Relaxed crystal structures

Ca3AsN (Im-3), relaxed in r2SCAN:
{"group": "Im-3", "cell": {"a": 9.483}, "sites": [["Ca", "24g", 0, 0.2288, 0.2693], ["N", "8c", 0.25, 0.25, 0.25], ["As", "2a", 0, 0, 0], ["As", "6b", 0, 0.5, 0.5]]}

Ca3AsN (Im-3), relaxed in PBEsol:
{"group": "Im-3", "cell": {"a": 9.411}, "sites": [["Ca", "24g", 0, 0.2306, 0.2678], ["N", "8c", 0.25, 0.25, 0.25], ["As", "2a", 0, 0, 0], ["As", "6b", 0, 0.5, 0.5]]}
